Relaxed point defects in Pr2PdHfO7 (Imma)

Each is one defect in a periodic cell, named by the atoms that it adds and removes. Nearby atoms may have rearranged, and its site needn't be the most stable one. Unless it was free, the lattice is the bulk crystal's, which may come from another functional.

One O vacancy (Hf8O55Pd8Pr16), relaxed in r2SCAN:
87
Lattice="-7.5128 -7.4725 0 0 7.4725 -10.5678 15.0257 14.9449 -21.1356" pbc="T T T"
Hf 9.398 16.813 -29.065
O 7.513 13.09 -27.742
O 9.775 15.242 -27.74
O 12.798 18.393 -27.741
Pd 3.781 11.227 -26.439
Pr 7.513 11.215 -26.426
O 11.328 16.813 -25.618
O 5.271 11.528 -25.1
O 9.777 14.629 -25.141
O 7.513 13.096 -24.66
Pr 9.549 16.813 -23.972
Hf 9.384 13.097 -23.764
Pr 5.683 9.341 -23.738
O 11.269 13.077 -22.879
O 3.775 9.341 -22.478
O 9.017 14.764 -22.515
O 6.01 11.535 -22.439
O 9.016 11.535 -22.439
O 13.523 14.619 -22.439
O 7.513 9.341 -22.012
Pr 3.711 7.48 -21.14
Pd 7.513 7.486 -21.126
Pd 7.513 11.195 -21.126
O 7.513 12.988 -20.25
O 1.518 7.758 -19.824
O 5.994 7.793 -19.83
O 5.994 10.889 -19.83
O 9.031 10.889 -19.83
O 11.269 13.077 -19.822
O 3.747 9.341 -19.383
Hf 5.628 9.341 -18.497
Pr 5.641 13.064 -18.512
Pr 9.384 13.064 -18.512
Pr 13.154 13.09 -18.512
O 7.513 9.341 -17.59
O 0 5.591 -17.174
O 2.228 7.761 -17.173
O 5.25 7.77 -17.172
O 5.25 10.911 -17.172
O 9.775 10.911 -17.172
O 3.756 5.604 -16.705
Pr 0 7.466 -15.858
Pd 3.732 7.454 -15.871
Pr 7.513 7.472 -15.852
Pr 7.513 11.209 -15.852
O 3.698 9.341 -15.051
O -2.264 4.052 -14.573
O 2.264 4.052 -14.573
O 5.249 7.157 -14.573
O 2.242 7.153 -14.532
O 7.513 9.341 -14.471
O 0 5.585 -14.092
Pr 5.477 9.341 -13.404
Hf -1.871 5.584 -13.196
Hf 1.871 5.584 -13.196
Hf 5.642 5.625 -13.196
O 3.756 5.604 -12.311
O -3.775 1.868 -11.91
O -1.504 3.918 -11.947
O 1.504 3.918 -11.947
O 1.503 7.146 -11.871
O 6.009 7.291 -11.947
Pr -3.711 0.008 -10.572
Pr -3.711 3.728 -10.572
Pd 0 3.732 -10.583
Pr 3.711 3.728 -10.572
Pd 7.513 7.477 -10.583
O 0 5.693 -9.682
O -5.994 0.32 -9.262
O -1.518 0.286 -9.256
O -1.518 3.45 -9.256
O 1.518 3.45 -9.256
O 3.756 5.604 -9.254
O -3.747 1.868 -8.815
Hf -1.868 1.868 -7.939
Hf 1.868 1.868 -7.939
Pr 1.871 5.617 -7.944
O 0 1.868 -7.039
O -2.228 0.288 -6.605
O 2.228 3.448 -6.605
O -3.756 -1.868 -6.137
Pd -3.781 -3.718 -5.303
Pd -3.732 -0.018 -5.303
O -5.271 -3.417 -3.964
O -2.242 -0.319 -3.964
O 0 1.868 -3.976
Pr -5.683 -5.604 -2.602
